Relaxed structures: P-3m1 MgI2(0001) on P63/mmc SrIn2P2(0001)

7 cells of MgI2(0001) on 7 of SrIn2P2(0001), with [5-1-40] along [5-4-10]; the film is strained by −1.1% and −1.1% in the plane and +0.8% along its normal. The learned potential PET-MAD placed the film on the substrate, for up to three pairs of terminations. DFT then relaxed up to 6 Å on each side of the interface, with the rest of the substrate held and the rest of the film rigid, and the same atoms of each slab alone.

The interface (42 I, 42 In, 21 Mg, 42 P and 21 Sr atoms), relaxed in r2SCAN+rVV10:
168
Lattice="-2.0538 10.6718 0 -8.2152 -7.1145 0 0 0 60.48" pbc="T T F"
In -8.216 -2.37 7.843
In -4.108 -2.37 7.843
In -6.162 1.188 7.843
In -2.054 1.188 7.843
In -8.216 4.745 7.843
In -4.108 4.745 7.843
In -2.054 8.302 7.843
P -8.215 -4.74 9.055
P -6.161 -1.183 9.055
P -2.054 -1.183 9.055
P -8.215 2.375 9.055
P -4.108 2.375 9.055
P -6.161 5.932 9.055
P -2.054 5.932 9.055
Sr -6.161 -3.556 10.982
Sr -8.215 0.002 10.982
Sr -4.107 0.002 10.982
Sr 0 0.002 10.982
Sr -6.161 3.559 10.982
Sr -2.054 3.559 10.982
Sr -4.107 7.116 10.982
P -8.215 -2.372 12.965
P -4.108 -2.372 12.965
P -6.161 1.186 12.965
P -2.054 1.186 12.965
P -8.215 4.743 12.965
P -4.108 4.743 12.965
P -2.054 8.3 12.965
In -8.215 -4.743 14.099
In -6.161 -1.186 14.099
In -2.054 -1.186 14.099
In -8.215 2.372 14.099
In -4.108 2.372 14.099
In -6.161 5.929 14.099
In -2.054 5.929 14.099
In -8.215 -4.743 16.878
In -6.161 -1.186 16.878
In -2.054 -1.186 16.878
In -8.215 2.372 16.878
In -4.108 2.372 16.878
In -6.161 5.929 16.878
In -2.054 5.929 16.878
P -8.215 -2.372 18.013
P -4.108 -2.372 18.013
P -6.161 1.186 18.013
P -2.054 1.186 18.013
P -8.215 4.743 18.013
P -4.108 4.743 18.013
P -2.054 8.3 18.013
Sr -6.161 -3.557 19.959
Sr -8.215 0 19.959
Sr -4.108 0 19.959
Sr 0 0 19.959
Sr -6.161 3.557 19.959
Sr -2.054 3.557 19.959
Sr -4.108 7.115 19.959
P -8.215 -4.743 21.905
P -6.161 -1.186 21.905
P -2.054 -1.186 21.905
P -8.215 2.372 21.905
P -4.108 2.372 21.905
P -6.161 5.929 21.905
P -2.054 5.929 21.905
In -8.215 -2.372 23.04
In -4.108 -2.372 23.04
In -6.161 1.186 23.04
In -2.054 1.186 23.04
In -8.215 4.743 23.04
In -4.108 4.743 23.04
In -2.054 8.3 23.04
In -8.215 -2.372 25.818
In -4.108 -2.372 25.818
In -6.161 1.186 25.818
In -2.054 1.186 25.818
In -8.215 4.743 25.818
In -4.108 4.743 25.818
In -2.054 8.3 25.818
P -8.215 -4.743 26.953
P -6.161 -1.186 26.953
P -2.054 -1.186 26.953
P -8.215 2.372 26.953
P -4.108 2.372 26.953
P -6.161 5.929 26.953
P -2.054 5.929 26.953
Sr -6.203 -3.573 28.882
Sr -8.259 0.032 28.92
Sr -4.102 0.042 28.881
Sr -6.168 3.501 28.921
Sr -10.218 3.58 28.922
Sr -2.054 3.555 28.937
Sr -4.075 7.088 28.878
P -8.27 -2.381 30.866
P -6.153 1.202 30.867
P -2.035 1.236 30.859
P -8.235 4.742 30.869
P -4.07 4.7 30.862
P -2.044 8.283 30.874
P -4.109 -2.372 31.136
In -6.273 -1.137 31.64
In -1.96 -1.112 31.635
In -6.147 5.807 31.635
In -8.193 -4.715 32.316
In -4.094 2.331 32.308
In -2.092 5.936 32.282
In -8.21 2.374 32.391
I -6.47 -2.025 35.41
I -2.626 -0.495 35.407
I -5.281 6.081 35.406
I -2.056 3.561 35.512
I -9.666 0.543 35.569
I -5.91 2.03 35.578
I -9.07 4.537 35.579
Mg -5.571 -4.249 37.156
Mg -8.82 -1.693 37.19
Mg -5.001 -0.163 37.156
Mg -1.163 1.373 37.19
Mg -4.393 3.882 37.192
Mg -3.803 7.972 37.152
Mg -8.215 2.37 37.304
I -4.108 -2.369 38.797
I -7.902 -3.873 38.869
I -7.324 0.125 38.907
I -3.509 1.669 38.869
I -6.717 4.266 38.907
I -2.962 5.767 38.867
I -2.39 9.835 38.903
I -7.041 -6.097 42.433
I -6.454 -2.032 42.433
I -2.64 -0.507 42.433
I -5.867 2.034 42.433
I -2.053 3.558 42.433
I -5.281 6.099 42.433
I -1.466 7.623 42.433
Mg -5.574 -4.234 44.113
Mg -8.801 -1.693 44.113
Mg -4.987 -0.169 44.113
Mg -1.173 1.356 44.113
Mg -8.215 2.372 44.113
Mg -4.401 3.897 44.113
Mg -3.814 7.962 44.113
I -7.921 -3.895 45.792
I -4.107 -2.371 45.792
I -7.335 0.17 45.792
I -3.52 1.695 45.792
I -6.748 4.236 45.792
I -2.933 5.76 45.792
I -2.347 9.826 45.792
I -6.457 -2.036 49.315
I -2.643 -0.512 49.315
I -5.87 2.029 49.315
I -2.056 3.554 49.315
I -9.098 4.57 49.315
I -5.284 6.095 49.315
I -1.469 7.619 49.315
Mg -5.578 -4.239 50.99
Mg -8.805 -1.698 50.99
Mg -4.991 -0.174 50.99
Mg -1.177 1.351 50.99
Mg -8.218 2.367 50.99
Mg -4.404 3.892 50.99
Mg -3.817 7.957 50.99
I -7.924 -3.9 52.661
I -4.11 -2.375 52.661
I -7.337 0.166 52.661
I -3.523 1.69 52.661
I -6.75 4.231 52.661
I -2.936 5.756 52.661
I -2.349 9.821 52.661

The strained slab of P-3m1 MgI2(0001) alone (42 I and 21 Mg atoms), relaxed in r2SCAN+rVV10:
63
Lattice="-2.0538 10.6718 0 -8.2152 -7.1145 0 0 0 30.24" pbc="T T F"
I -7.041 -6.092 6.576
I -6.456 -2.028 6.575
I -2.639 -0.501 6.573
I -9.679 0.515 6.573
I -5.869 2.037 6.574
I -2.053 3.565 6.573
I -5.283 6.101 6.571
Mg -5.573 -4.229 8.247
Mg -8.802 -1.688 8.247
Mg -4.986 -0.163 8.245
Mg -1.173 1.364 8.246
Mg -8.213 2.378 8.248
Mg -4.401 3.902 8.246
Mg -3.814 7.966 8.245
I -7.921 -3.89 9.924
I -4.107 -2.366 9.924
I -7.332 0.171 9.924
I -3.521 1.7 9.923
I -6.747 4.24 9.927
I -2.933 5.763 9.924
I -2.348 9.83 9.921
I -7.04 -6.09 13.442
I -6.453 -2.024 13.442
I -2.639 -0.5 13.442
I -9.68 0.517 13.442
I -5.866 2.041 13.442
I -2.052 3.566 13.442
I -5.279 6.107 13.442
Mg -5.573 -4.226 15.121
Mg -8.8 -1.686 15.121
Mg -4.986 -0.161 15.121
Mg -1.172 1.364 15.121
Mg -8.213 2.38 15.121
Mg -4.399 3.904 15.121
Mg -3.812 7.97 15.121
I -7.92 -3.888 16.801
I -4.106 -2.363 16.801
I -7.333 0.178 16.801
I -3.519 1.702 16.801
I -6.746 4.243 16.801
I -2.932 5.768 16.801
I -2.345 9.833 16.801
I -7.043 -6.094 20.323
I -6.456 -2.029 20.323
I -2.642 -0.504 20.323
I -5.869 2.037 20.323
I -2.055 3.561 20.323
I -5.282 6.102 20.323
I -1.468 7.627 20.323
Mg -5.576 -4.232 21.999
Mg -8.804 -1.691 21.999
Mg -4.99 -0.166 21.999
Mg -1.175 1.358 21.999
Mg -8.217 2.375 21.999
Mg -4.403 3.899 21.999
Mg -3.816 7.965 21.999
I -7.923 -3.892 23.669
I -4.108 -2.367 23.669
I -7.336 0.174 23.669
I -3.522 1.698 23.669
I -6.749 4.239 23.669
I -2.935 5.764 23.669
I -2.348 9.829 23.669
